Relaxed structures from a DFT study of Co on Mo's site in free-standing monolayer 2H-MoSe2

They can include metastable forms and reference structures, such as a clean host or a free molecule. Learned potentials proposed many of the starting structures, and made any amorphous part.

A slab (CoMo35Se72, charge +2, net moment 1 μB), relaxed in r2SCAN+rVV10:
108
Lattice="19.822 0 0 -9.911 17.1663 0 0 0 19" pbc="T T F"
Se 3.302 1.898 7.833
Se 6.609 1.908 7.838
Se 9.903 1.911 7.838
Se 13.192 1.914 7.84
Se 16.476 1.931 7.826
Se 1.638 4.748 7.833
Se -1.658 4.771 7.82
Se 4.955 4.762 7.841
Se 8.254 4.77 7.84
Se 11.551 4.774 7.839
Se 14.848 4.783 7.84
Se -3.307 7.625 7.841
Se 0.002 7.618 7.846
Se 3.306 7.617 7.845
Se 6.608 7.628 7.838
Se 9.906 7.631 7.84
Se 13.207 7.633 7.838
Se -4.953 10.483 7.841
Se -1.646 10.483 7.842
Se 1.66 10.485 7.842
Se 4.967 10.493 7.844
Se 8.264 10.493 7.841
Se 11.562 10.488 7.838
Se -6.583 13.335 7.831
Se -3.29 13.342 7.84
Se 0.009 13.349 7.842
Se 3.314 13.354 7.846
Se 6.617 13.372 7.833
Se 9.917 13.356 7.833
Se -4.93 16.198 7.831
Se -1.645 16.212 7.841
Se 1.653 16.216 7.841
Se 4.949 16.215 7.82
Se -8.254 16.209 7.904
Se -0.032 1.788 7.954
Se 8.345 16.299 7.954
Mo 6.61 0.003 9.5
Mo 9.912 0.006 9.5
Mo 13.217 0.005 9.5
Mo 16.448 0.046 9.5
Mo 1.662 2.856 9.5
Mo 4.953 2.85 9.5
Mo 8.253 2.862 9.5
Mo 11.547 2.867 9.5
Mo 14.84 2.875 9.5
Mo 18.094 2.897 9.5
Mo -0.007 5.695 9.5
Mo 3.295 5.698 9.5
Mo 6.603 5.722 9.5
Mo 9.903 5.726 9.5
Mo 13.201 5.731 9.5
Mo 16.515 5.716 9.5
Mo -1.654 8.574 9.5
Mo 1.657 8.574 9.5
Mo 4.963 8.578 9.5
Mo 8.256 8.585 9.5
Mo 11.558 8.586 9.5
Mo 14.861 8.578 9.5
Mo -3.3 11.437 9.5
Mo 0.007 11.439 9.5
Mo 3.313 11.443 9.5
Mo 13.213 11.439 9.5
Mo 6.623 11.462 9.5
Mo 9.918 11.451 9.5
Mo -8.228 14.274 9.5
Mo -4.944 14.298 9.5
Mo -1.645 14.303 9.5
Mo 1.658 14.31 9.5
Mo 4.974 14.323 9.5
Mo 8.268 14.298 9.5
Co -9.771 17.085 9.5
Mo -6.565 17.153 9.5
Se -0.032 1.788 11.046
Se 8.345 16.298 11.046
Se -8.254 16.209 11.096
Se 3.302 1.898 11.167
Se 6.609 1.908 11.162
Se 9.903 1.911 11.162
Se 13.192 1.914 11.16
Se 16.476 1.931 11.174
Se 1.638 4.748 11.167
Se -1.658 4.771 11.18
Se 4.955 4.761 11.158
Se 8.254 4.77 11.16
Se 11.551 4.774 11.161
Se 14.848 4.783 11.16
Se -3.307 7.625 11.159
Se 0.002 7.617 11.154
Se 3.306 7.617 11.156
Se 6.608 7.628 11.162
Se 9.906 7.631 11.16
Se 13.207 7.633 11.162
Se -4.953 10.483 11.159
Se -1.646 10.483 11.158
Se 1.66 10.485 11.159
Se 4.967 10.493 11.156
Se 8.264 10.493 11.159
Se 11.562 10.488 11.162
Se -6.583 13.336 11.169
Se -3.29 13.343 11.16
Se 0.009 13.349 11.158
Se 3.314 13.354 11.154
Se 6.617 13.372 11.167
Se 9.917 13.356 11.167
Se -4.929 16.198 11.169
Se -1.645 16.212 11.158
Se 1.653 16.216 11.159
Se 4.949 16.215 11.18

A slab (CoMo35Se72, net moment 3 μB), relaxed in r2SCAN+rVV10:
108
Lattice="19.822 0 0 -9.911 17.1663 0 0 0 19" pbc="T T F"
Se 3.312 1.911 7.841
Se 6.611 1.905 7.845
Se 9.91 1.907 7.842
Se 13.21 1.906 7.844
Se 16.511 1.911 7.839
Se -1.648 4.782 7.826
Se 1.647 4.781 7.827
Se 4.956 4.772 7.845
Se 8.259 4.768 7.844
Se 11.562 4.768 7.844
Se 14.865 4.772 7.844
Se -3.304 7.631 7.843
Se 0 7.633 7.846
Se 3.304 7.63 7.843
Se 6.607 7.629 7.842
Se 9.911 7.629 7.844
Se 13.215 7.629 7.842
Se -4.954 10.489 7.843
Se -1.651 10.49 7.842
Se 1.651 10.49 7.842
Se 4.954 10.488 7.843
Se 8.256 10.487 7.844
Se 11.566 10.487 7.844
Se -6.593 13.348 7.827
Se -3.3 13.349 7.846
Se -0.001 13.35 7.842
Se 3.299 13.348 7.845
Se 6.593 13.348 7.826
Se 9.911 13.342 7.839
Se -4.946 16.202 7.827
Se -1.651 16.212 7.843
Se 1.649 16.212 7.842
Se 4.945 16.201 7.825
Se 0 1.84 7.948
Se -8.317 16.245 7.947
Se 8.317 16.246 7.947
Co 0.002 -0.002 9.501
Mo 3.365 0.01 9.502
Mo 9.91 0 9.5
Mo 16.454 0.009 9.499
Mo 1.693 2.909 9.502
Mo 4.962 2.864 9.502
Mo 8.261 2.859 9.501
Mo 11.56 2.859 9.5
Mo 14.86 2.864 9.5
Mo 18.129 2.91 9.5
Mo -3.298 5.725 9.5
Mo 0 5.721 9.501
Mo 3.298 5.725 9.501
Mo 6.607 5.724 9.501
Mo 9.911 5.721 9.501
Mo 13.214 5.724 9.5
Mo -4.956 8.582 9.5
Mo -1.654 8.586 9.5
Mo 1.654 8.586 9.501
Mo 4.956 8.582 9.501
Mo 8.257 8.581 9.501
Mo 11.565 8.581 9.5
Mo -6.602 11.447 9.501
Mo -3.302 11.44 9.501
Mo 0 11.444 9.5
Mo 3.302 11.44 9.5
Mo 6.601 11.447 9.5
Mo 9.911 11.436 9.5
Mo 8.237 14.245 9.5
Mo 11.584 14.246 9.501
Mo -4.956 14.305 9.501
Mo -1.649 14.305 9.5
Mo 1.648 14.305 9.5
Mo 4.956 14.305 9.499
Mo -3.304 17.159 9.501
Mo 3.303 17.159 9.499
Se -0.001 1.839 11.053
Se -8.318 16.245 11.055
Se 8.317 16.246 11.052
Se 3.311 1.911 11.163
Se 6.611 1.905 11.157
Se 9.911 1.906 11.159
Se 13.21 1.905 11.156
Se 16.51 1.911 11.16
Se -1.648 4.782 11.175
Se 1.647 4.782 11.175
Se 4.956 4.772 11.157
Se 8.259 4.768 11.158
Se 11.563 4.768 11.157
Se 14.865 4.772 11.156
Se -3.305 7.631 11.158
Se 0 7.633 11.155
Se 3.304 7.631 11.158
Se 6.607 7.629 11.159
Se 9.911 7.629 11.157
Se 13.215 7.629 11.159
Se -4.954 10.488 11.158
Se -1.651 10.49 11.159
Se 1.651 10.491 11.159
Se 4.954 10.489 11.158
Se 8.256 10.487 11.156
Se 11.566 10.487 11.156
Se -6.594 13.348 11.175
Se -3.3 13.349 11.155
Se 0 13.35 11.159
Se 3.3 13.349 11.154
Se 6.593 13.348 11.174
Se 9.91 13.342 11.162
Se -4.946 16.201 11.175
Se -1.65 16.211 11.158
Se 1.65 16.211 11.157
Se 4.945 16.201 11.174

A slab (CoMo35Se72, net moment 3 μB), relaxed in r2SCAN+rVV10:
108
Lattice="19.822 0 0 -9.911 17.1663 0 0 0 19" pbc="T T F"
Se 3.313 1.912 7.84
Se 6.613 1.907 7.844
Se 9.913 1.908 7.841
Se 13.213 1.907 7.844
Se 16.512 1.912 7.839
Se -1.646 4.783 7.826
Se 1.649 4.783 7.826
Se 4.958 4.773 7.844
Se 8.261 4.769 7.843
Se 11.565 4.769 7.843
Se 14.868 4.773 7.844
Se -3.302 7.632 7.842
Se 0.002 7.634 7.845
Se 3.306 7.632 7.842
Se 6.609 7.63 7.841
Se 9.913 7.63 7.843
Se 13.217 7.63 7.841
Se -4.952 10.49 7.842
Se -1.649 10.492 7.841
Se 1.653 10.492 7.841
Se 4.956 10.49 7.842
Se 8.258 10.488 7.844
Se 11.568 10.488 7.844
Se -6.591 13.349 7.826
Se 6.595 13.349 7.826
Se 9.913 13.343 7.839
Se -3.298 13.35 7.845
Se 0.002 13.351 7.841
Se 3.302 13.35 7.845
Se -4.944 16.202 7.826
Se -1.648 16.213 7.842
Se 1.652 16.213 7.842
Se 4.948 16.203 7.826
Se 0.002 1.841 7.947
Se -8.315 16.247 7.948
Se 8.319 16.247 7.947
Co 0.001 0 9.501
Mo 3.369 0.011 9.5
Mo 9.913 0.001 9.499
Mo 16.458 0.012 9.5
Mo 1.694 2.911 9.5
Mo 4.964 2.865 9.5
Mo 8.263 2.86 9.5
Mo 11.562 2.86 9.499
Mo 14.862 2.865 9.5
Mo 18.131 2.911 9.5
Mo -3.296 5.726 9.5
Mo 0.002 5.722 9.5
Mo 3.3 5.726 9.5
Mo 6.609 5.725 9.5
Mo 9.913 5.723 9.499
Mo 13.216 5.725 9.499
Mo -4.954 8.583 9.499
Mo -1.652 8.587 9.499
Mo 1.656 8.587 9.5
Mo 4.958 8.583 9.5
Mo 8.259 8.582 9.5
Mo 11.567 8.582 9.499
Mo -6.6 11.448 9.5
Mo -3.3 11.441 9.499
Mo 0.002 11.445 9.499
Mo 3.304 11.442 9.499
Mo 6.604 11.448 9.5
Mo 9.913 11.437 9.5
Mo 8.239 14.246 9.5
Mo 11.587 14.246 9.5
Mo -4.954 14.306 9.5
Mo -1.646 14.306 9.5
Mo 1.65 14.306 9.499
Mo 4.958 14.306 9.5
Mo -3.302 17.16 9.5
Mo 3.306 17.16 9.5
Se 0.002 1.841 11.053
Se -8.315 16.247 11.053
Se 8.319 16.247 11.053
Se 3.313 1.912 11.161
Se 6.613 1.907 11.156
Se 9.913 1.908 11.158
Se 13.212 1.907 11.156
Se 16.512 1.913 11.161
Se -1.646 4.783 11.174
Se 1.649 4.783 11.174
Se 4.958 4.773 11.156
Se 8.261 4.769 11.156
Se 11.565 4.769 11.156
Se 14.867 4.773 11.155
Se -3.302 7.632 11.157
Se 0.002 7.635 11.154
Se 3.306 7.632 11.157
Se 6.609 7.63 11.158
Se 9.913 7.63 11.156
Se 13.217 7.63 11.158
Se -4.952 10.489 11.157
Se -1.649 10.492 11.158
Se 1.653 10.492 11.158
Se 4.956 10.49 11.157
Se 8.258 10.488 11.156
Se 11.568 10.488 11.156
Se -6.591 13.349 11.174
Se -3.298 13.35 11.154
Se 3.302 13.35 11.154
Se 6.595 13.349 11.174
Se 9.913 13.343 11.161
Se 0.002 13.351 11.158
Se -4.943 16.202 11.174
Se -1.648 16.213 11.157
Se 1.652 16.213 11.157
Se 4.947 16.203 11.174

A slab (CoMo35Se72, net moment 1 μB), relaxed in r2SCAN+rVV10:
108
Lattice="19.822 0 0 -9.911 17.1663 0 0 0 19" pbc="T T F"
Se 3.301 1.918 7.84
Se 6.605 1.903 7.846
Se 9.914 1.903 7.842
Se 13.226 1.902 7.846
Se 16.537 1.901 7.844
Se -1.648 4.799 7.834
Se 1.653 4.808 7.829
Se 4.956 4.771 7.844
Se 8.26 4.761 7.844
Se 11.568 4.761 7.844
Se 14.873 4.765 7.843
Se -3.305 7.639 7.843
Se 3.305 7.641 7.842
Se 6.605 7.622 7.842
Se 9.913 7.618 7.843
Se 13.22 7.621 7.842
Se -0.001 7.65 7.842
Se -4.959 10.494 7.841
Se -1.656 10.501 7.843
Se 1.651 10.5 7.842
Se 4.953 10.489 7.84
Se 8.249 10.468 7.846
Se 11.574 10.469 7.846
Se 6.61 13.343 7.823
Se 9.908 13.285 7.818
Se -6.626 13.36 7.827
Se -0.003 13.358 7.842
Se 3.31 13.354 7.849
Se -4.982 16.208 7.826
Se -1.661 16.215 7.846
Se 1.659 16.214 7.845
Se 4.973 16.201 7.829
Se 0.011 1.944 7.888
Se -3.319 13.359 7.851
Se 8.381 16.239 7.969
Se -8.441 16.288 7.998
Mo 3.327 0.014 9.5
Mo 9.911 0 9.5
Co -0.085 0.235 9.5
Mo -1.654 2.911 9.5
Mo 1.688 2.929 9.5
Mo 4.956 2.864 9.501
Mo 8.261 2.854 9.501
Mo 11.568 2.853 9.5
Mo 14.879 2.858 9.5
Mo -3.302 5.73 9.5
Mo 0.002 5.744 9.501
Mo 3.304 5.735 9.501
Mo 6.606 5.718 9.501
Mo 9.914 5.712 9.501
Mo 13.222 5.714 9.5
Mo -4.957 8.586 9.5
Mo -1.654 8.595 9.501
Mo 1.653 8.595 9.501
Mo 4.956 8.585 9.5
Mo 8.256 8.565 9.5
Mo 11.568 8.565 9.5
Mo -3.311 11.446 9.5
Mo 3.306 11.443 9.5
Mo 6.595 11.443 9.5
Mo 9.912 11.409 9.5
Mo -6.602 11.45 9.5
Mo -0.002 11.452 9.5
Mo 8.287 14.186 9.5
Mo 11.515 14.209 9.5
Mo -4.986 14.317 9.5
Mo -1.656 14.309 9.5
Mo 1.652 14.307 9.5
Mo 4.975 14.308 9.5
Mo -3.324 17.159 9.501
Mo 3.323 17.159 9.5
Mo 6.593 17.152 9.499
Se 8.381 16.239 11.03
Se -8.441 16.288 11.002
Se 0.011 1.943 11.112
Se -3.319 13.359 11.15
Se 3.3 1.917 11.161
Se 6.605 1.903 11.156
Se 9.914 1.903 11.159
Se 13.226 1.902 11.155
Se 16.537 1.901 11.156
Se -1.649 4.799 11.167
Se 1.653 4.808 11.172
Se 4.956 4.771 11.158
Se 8.26 4.761 11.157
Se 11.568 4.76 11.157
Se 14.873 4.765 11.158
Se -3.305 7.639 11.158
Se 3.305 7.641 11.159
Se 6.605 7.622 11.159
Se 9.913 7.618 11.158
Se 13.22 7.621 11.158
Se -0.001 7.65 11.159
Se -4.959 10.494 11.159
Se -1.656 10.502 11.158
Se 1.651 10.5 11.158
Se 4.953 10.489 11.16
Se 8.249 10.468 11.154
Se 11.574 10.47 11.154
Se 6.61 13.342 11.177
Se 9.908 13.285 11.182
Se -6.626 13.36 11.173
Se -0.003 13.358 11.158
Se 3.311 13.354 11.151
Se -4.982 16.208 11.175
Se -1.66 16.215 11.155
Se 1.659 16.214 11.155
Se 4.974 16.201 11.171

A slab (CoMo35Se72, net moment 3 μB), relaxed in r2SCAN+rVV10:
108
Lattice="19.822 0 0 -9.911 17.1663 0 0 0 19" pbc="T T F"
Se 3.333 1.932 7.833
Se 6.623 1.911 7.843
Se 9.923 1.907 7.841
Se 13.231 1.902 7.842
Se -1.634 4.776 7.837
Se 1.665 4.795 7.828
Se 4.97 4.782 7.842
Se 8.272 4.77 7.842
Se 11.577 4.765 7.842
Se 14.882 4.756 7.843
Se -3.302 7.628 7.844
Se 0.001 7.637 7.842
Se 3.307 7.637 7.84
Se 6.614 7.632 7.841
Se 9.92 7.628 7.841
Se 13.222 7.625 7.841
Se -4.962 10.496 7.843
Se -1.66 10.494 7.841
Se 1.643 10.491 7.84
Se 4.946 10.482 7.838
Se 8.258 10.485 7.841
Se 11.566 10.49 7.842
Se 3.288 13.342 7.84
Se 6.577 13.323 7.829
Se 9.899 13.345 7.835
Se -6.619 13.372 7.833
Se -3.316 13.359 7.846
Se -0.011 13.352 7.84
Se -4.967 16.221 7.831
Se -1.658 16.216 7.842
Se 1.645 16.209 7.841
Se 4.935 16.193 7.836
Se 0.041 1.893 7.896
Se 16.554 1.879 7.853
Se 8.232 16.171 7.862
Se -8.363 16.294 7.935
Mo 3.339 0.043 9.499
Mo 6.602 0.001 9.499
Mo 9.909 0.001 9.499
Co -0.008 0.134 9.503
Mo 14.889 2.847 9.5
Mo -1.617 2.883 9.5
Mo 1.718 2.917 9.501
Mo 4.978 2.876 9.499
Mo 8.275 2.863 9.499
Mo 11.578 2.857 9.499
Mo -3.292 5.715 9.5
Mo 0.011 5.73 9.5
Mo 3.312 5.736 9.499
Mo 6.621 5.728 9.499
Mo 9.924 5.722 9.499
Mo 13.23 5.716 9.499
Mo -4.955 8.584 9.499
Mo -1.653 8.587 9.499
Mo 1.653 8.587 9.499
Mo 4.957 8.582 9.499
Mo 8.265 8.581 9.498
Mo 11.571 8.581 9.499
Mo -3.311 11.448 9.499
Mo -0.008 11.445 9.499
Mo 3.295 11.438 9.499
Mo 6.593 11.428 9.498
Mo 9.909 11.439 9.498
Mo -6.612 11.459 9.499
Mo 8.224 14.239 9.495
Mo -4.973 14.321 9.499
Mo -1.659 14.31 9.499
Mo 1.641 14.301 9.499
Mo 4.939 14.289 9.498
Mo 11.547 14.285 9.498
Mo 6.585 17.116 9.5
Mo 3.298 17.159 9.499
Se 0.043 1.898 11.11
Se 16.554 1.879 11.147
Se 8.239 16.176 11.124
Se -8.361 16.293 11.066
Se 3.335 1.932 11.166
Se 6.624 1.911 11.155
Se 9.923 1.907 11.156
Se 13.231 1.901 11.156
Se -1.635 4.776 11.163
Se 1.666 4.797 11.172
Se 4.971 4.782 11.156
Se 8.272 4.771 11.156
Se 11.576 4.765 11.155
Se 14.882 4.756 11.156
Se -3.302 7.628 11.155
Se 0.001 7.638 11.157
Se 3.307 7.637 11.159
Se 6.615 7.632 11.157
Se 9.92 7.629 11.156
Se 13.222 7.626 11.157
Se -4.962 10.497 11.155
Se -1.66 10.494 11.157
Se 1.644 10.491 11.157
Se 4.946 10.483 11.159
Se 8.258 10.485 11.155
Se 11.565 10.491 11.154
Se 3.288 13.342 11.157
Se 6.579 13.324 11.166
Se 9.898 13.346 11.159
Se -6.62 13.372 11.165
Se -3.316 13.359 11.152
Se -0.011 13.352 11.157
Se -4.967 16.221 11.167
Se -1.657 16.216 11.156
Se 1.645 16.209 11.156
Se 4.934 16.192 11.161

A slab (CoMo35Se72, net moment 5 μB), relaxed in r2SCAN+rVV10:
108
Lattice="19.822 0 0 -9.911 17.1663 0 0 0 19" pbc="T T F"
Se 3.32 1.917 7.839
Se 6.617 1.908 7.844
Se 9.913 1.907 7.842
Se 13.213 1.903 7.843
Se -1.646 4.791 7.818
Se 1.655 4.782 7.832
Se 4.961 4.775 7.844
Se 8.263 4.77 7.843
Se 11.565 4.768 7.844
Se 14.867 4.767 7.843
Se -3.306 7.629 7.844
Se 0 7.633 7.845
Se 3.304 7.632 7.84
Se 6.609 7.631 7.842
Se 9.912 7.631 7.844
Se 13.215 7.629 7.84
Se -4.956 10.488 7.844
Se -1.654 10.489 7.84
Se 1.646 10.487 7.841
Se 4.947 10.484 7.841
Se 8.256 10.49 7.843
Se 11.563 10.491 7.843
Se -6.585 13.344 7.82
Se -3.3 13.349 7.845
Se -0.005 13.347 7.841
Se 3.291 13.343 7.845
Se 6.575 13.333 7.821
Se -4.942 16.208 7.833
Se -1.65 16.211 7.84
Se 1.642 16.208 7.842
Se 4.923 16.193 7.82
Se 0.007 1.886 7.898
Se 16.524 1.897 7.856
Se 9.905 13.361 7.856
Se -8.275 16.23 7.899
Se 8.258 16.214 7.903
Mo 3.358 0.014 9.5
Mo 9.908 -0.001 9.5
Co 0.225 0.132 9.501
Mo -1.67 2.933 9.5
Mo 1.691 2.902 9.5
Mo 4.967 2.867 9.5
Mo 8.266 2.862 9.5
Mo 11.563 2.857 9.5
Mo 14.86 2.862 9.5
Mo -3.296 5.72 9.5
Mo -0.002 5.722 9.5
Mo 3.303 5.73 9.5
Mo 6.612 5.726 9.5
Mo 9.914 5.723 9.5
Mo 13.218 5.725 9.5
Mo -1.654 8.586 9.5
Mo 1.653 8.584 9.5
Mo 4.954 8.58 9.5
Mo 8.257 8.584 9.5
Mo 11.567 8.584 9.5
Mo 14.864 8.581 9.5
Mo -3.302 11.44 9.5
Mo -0.005 11.441 9.5
Mo 3.295 11.436 9.5
Mo 6.594 11.439 9.5
Mo 9.909 11.439 9.5
Mo -6.605 11.45 9.5
Mo 8.193 14.249 9.5
Mo -8.208 14.253 9.5
Mo -4.956 14.303 9.5
Mo -1.65 14.305 9.5
Mo 1.641 14.301 9.5
Mo 4.945 14.299 9.5
Mo 6.523 17.137 9.5
Mo -3.296 17.161 9.5
Mo 3.293 17.156 9.5
Se 0.007 1.886 11.103
Se 16.524 1.897 11.144
Se 9.905 13.361 11.144
Se -8.276 16.23 11.102
Se 8.258 16.214 11.098
Se 3.32 1.917 11.161
Se 6.617 1.908 11.156
Se 9.913 1.907 11.158
Se 13.213 1.903 11.157
Se -1.647 4.791 11.182
Se 1.655 4.782 11.168
Se 4.961 4.775 11.156
Se 8.263 4.77 11.157
Se 11.565 4.768 11.156
Se 14.867 4.767 11.157
Se -3.306 7.629 11.156
Se 0 7.633 11.155
Se 3.304 7.632 11.16
Se 6.609 7.631 11.158
Se 9.912 7.631 11.156
Se 13.215 7.629 11.16
Se -4.956 10.488 11.156
Se -1.654 10.489 11.16
Se 1.646 10.487 11.159
Se 4.947 10.484 11.158
Se 8.255 10.49 11.157
Se 11.563 10.491 11.157
Se -6.585 13.344 11.181
Se -3.3 13.348 11.156
Se -0.005 13.347 11.159
Se 3.291 13.343 11.155
Se 6.575 13.333 11.179
Se -4.942 16.208 11.168
Se -1.65 16.211 11.16
Se 1.642 16.208 11.158
Se 4.923 16.193 11.18

A slab (CoMo35Se72, charge +1, net moment 2 μB), relaxed in r2SCAN+rVV10:
108
Lattice="19.822 0 0 -9.911 17.1663 0 0 0 19" pbc="T T F"
Se 3.324 1.927 7.832
Se 6.619 1.909 7.843
Se 9.917 1.907 7.841
Se 13.222 1.905 7.842
Se 16.532 1.899 7.84
Se -1.643 4.778 7.833
Se 1.656 4.794 7.824
Se 4.966 4.777 7.843
Se 8.266 4.767 7.842
Se 11.569 4.765 7.842
Se 14.872 4.764 7.842
Se -3.305 7.629 7.844
Se -0.001 7.636 7.845
Se 3.307 7.634 7.842
Se 6.611 7.627 7.84
Se 9.915 7.624 7.842
Se 13.218 7.624 7.841
Se -4.962 10.493 7.844
Se -1.657 10.494 7.842
Se 1.648 10.492 7.842
Se 4.953 10.485 7.841
Se 8.257 10.477 7.842
Se 11.568 10.48 7.842
Se 3.297 13.349 7.844
Se 6.588 13.335 7.823
Se 9.904 13.324 7.831
Se -6.615 13.363 7.826
Se -3.315 13.358 7.848
Se -0.006 13.354 7.842
Se -4.969 16.214 7.826
Se -1.657 16.217 7.844
Se 1.652 16.214 7.843
Se 4.952 16.2 7.832
Se 0.023 1.872 7.925
Se 8.302 16.212 7.926
Se -8.4 16.294 7.978
Mo 3.344 0.036 9.5
Mo 6.596 0 9.501
Mo 9.911 0.003 9.5
Co 19.685 0.081 9.5
Mo -1.65 2.889 9.5
Mo 1.715 2.918 9.5
Mo 4.971 2.869 9.501
Mo 8.268 2.86 9.501
Mo 11.57 2.857 9.5
Mo 14.877 2.855 9.5
Mo -3.297 5.716 9.5
Mo 0.005 5.723 9.5
Mo 3.306 5.728 9.501
Mo 6.615 5.724 9.501
Mo 9.917 5.718 9.501
Mo 13.221 5.718 9.5
Mo -1.655 8.586 9.501
Mo 1.654 8.586 9.5
Mo 4.959 8.581 9.5
Mo 8.261 8.575 9.5
Mo 11.568 8.575 9.5
Mo 14.864 8.582 9.501
Mo -3.311 11.446 9.5
Mo -0.005 11.447 9.5
Mo 3.302 11.441 9.5
Mo 6.604 11.439 9.5
Mo 9.911 11.427 9.5
Mo -6.613 11.454 9.5
Mo 8.241 14.222 9.5
Mo -4.979 14.319 9.5
Mo -1.657 14.311 9.5
Mo 1.647 14.307 9.5
Mo 4.958 14.301 9.499
Mo 11.551 14.252 9.5
Mo 3.312 17.164 9.5
Mo 6.583 17.151 9.499
Se -8.4 16.294 11.022
Se 0.022 1.871 11.075
Se 8.302 16.212 11.073
Se 3.324 1.927 11.169
Se 6.619 1.908 11.159
Se 9.918 1.907 11.16
Se 13.222 1.905 11.158
Se 16.532 1.899 11.159
Se -1.643 4.777 11.168
Se 1.656 4.794 11.177
Se 4.966 4.777 11.159
Se 8.266 4.767 11.159
Se 11.569 4.765 11.159
Se 14.872 4.763 11.158
Se -3.305 7.629 11.157
Se -0.001 7.636 11.156
Se 3.307 7.634 11.159
Se 6.611 7.627 11.161
Se 9.915 7.624 11.159
Se 13.218 7.624 11.16
Se -4.962 10.493 11.157
Se -1.657 10.495 11.159
Se 1.649 10.493 11.159
Se 4.953 10.485 11.159
Se 8.257 10.477 11.158
Se 11.567 10.48 11.158
Se 3.298 13.349 11.156
Se 6.588 13.335 11.176
Se 9.904 13.324 11.169
Se -6.616 13.363 11.174
Se -3.315 13.358 11.152
Se -0.006 13.354 11.158
Se -4.969 16.214 11.175
Se -1.657 16.217 11.157
Se 1.652 16.214 11.157
Se 4.952 16.2 11.167

A slab (CoMo35Se72, charge +1), relaxed in r2SCAN+rVV10:
108
Lattice="19.822 0 0 -9.911 17.1663 0 0 0 19" pbc="T T F"
Se 6.642 1.914 7.844
Se 9.924 1.91 7.841
Se 13.216 1.904 7.839
Se 16.527 1.891 7.837
Se 3.382 1.952 7.813
Se -1.627 4.73 7.836
Se 1.667 4.756 7.823
Se 4.98 4.794 7.844
Se 8.276 4.778 7.841
Se 11.573 4.771 7.842
Se 14.874 4.757 7.844
Se -3.303 7.612 7.848
Se 0 7.609 7.85
Se 3.305 7.627 7.839
Se 6.617 7.639 7.841
Se 9.919 7.636 7.842
Se 13.218 7.631 7.84
Se -4.97 10.499 7.848
Se -1.664 10.483 7.843
Se 1.64 10.48 7.843
Se 4.946 10.481 7.841
Se 8.258 10.493 7.839
Se 11.557 10.502 7.844
Se -0.015 13.346 7.843
Se 3.28 13.337 7.839
Se 6.569 13.327 7.832
Se -6.628 13.392 7.836
Se -3.321 13.361 7.85
Se 9.902 13.367 7.837
Se -4.959 16.231 7.824
Se -1.653 16.214 7.84
Se 1.639 16.208 7.842
Se 4.916 16.191 7.832
Se 8.215 16.187 7.887
Se 0.058 1.744 7.974
Se -8.372 16.344 7.975
Mo 9.909 0.001 9.5
Mo 3.38 0.104 9.5
Mo 14.872 2.844 9.5
Mo 18.176 2.837 9.5
Mo 1.78 2.875 9.5
Mo 4.999 2.886 9.5
Mo 8.285 2.871 9.5
Mo 11.575 2.861 9.5
Mo -3.286 5.69 9.5
Mo 0.012 5.684 9.5
Mo 3.305 5.727 9.5
Mo 6.629 5.738 9.5
Mo 9.924 5.729 9.5
Mo 13.225 5.723 9.5
Mo -1.655 8.572 9.5
Mo 1.654 8.572 9.5
Mo 4.956 8.58 9.5
Mo 8.266 8.593 9.5
Mo 11.569 8.591 9.5
Mo 14.862 8.58 9.5
Mo -3.314 11.446 9.5
Mo -0.012 11.437 9.5
Mo 3.292 11.435 9.5
Mo 6.6 11.434 9.5
Mo -6.626 11.475 9.5
Mo 9.9 11.457 9.5
Mo -4.982 14.334 9.5
Mo -1.66 14.311 9.5
Mo 1.639 14.299 9.5
Mo 4.93 14.29 9.5
Mo 8.209 14.275 9.5
Mo 11.545 14.322 9.5
Co 9.683 17.035 9.5
Mo 6.557 17.138 9.5
Mo -3.298 17.164 9.5
Mo 3.292 17.164 9.5
Se 0.058 1.744 11.025
Se -8.372 16.345 11.025
Se 8.215 16.187 11.113
Se 6.642 1.914 11.156
Se 9.924 1.91 11.16
Se 13.216 1.904 11.161
Se 16.527 1.891 11.163
Se 3.381 1.952 11.187
Se -1.626 4.73 11.164
Se 1.667 4.756 11.177
Se 4.979 4.794 11.156
Se 8.276 4.778 11.16
Se 11.573 4.771 11.158
Se 14.874 4.757 11.156
Se -3.303 7.611 11.153
Se 0 7.608 11.151
Se 3.305 7.627 11.161
Se 6.616 7.639 11.16
Se 9.919 7.636 11.158
Se 13.218 7.631 11.16
Se -4.97 10.5 11.153
Se -1.664 10.483 11.158
Se 1.64 10.48 11.158
Se 4.946 10.481 11.159
Se 8.258 10.493 11.161
Se 11.557 10.502 11.156
Se -0.015 13.346 11.158
Se 3.28 13.337 11.161
Se 6.57 13.327 11.168
Se -6.628 13.392 11.165
Se -3.321 13.361 11.151
Se 9.901 13.367 11.162
Se -4.959 16.231 11.177
Se -1.653 16.214 11.161
Se 1.64 16.208 11.159
Se 4.916 16.191 11.168
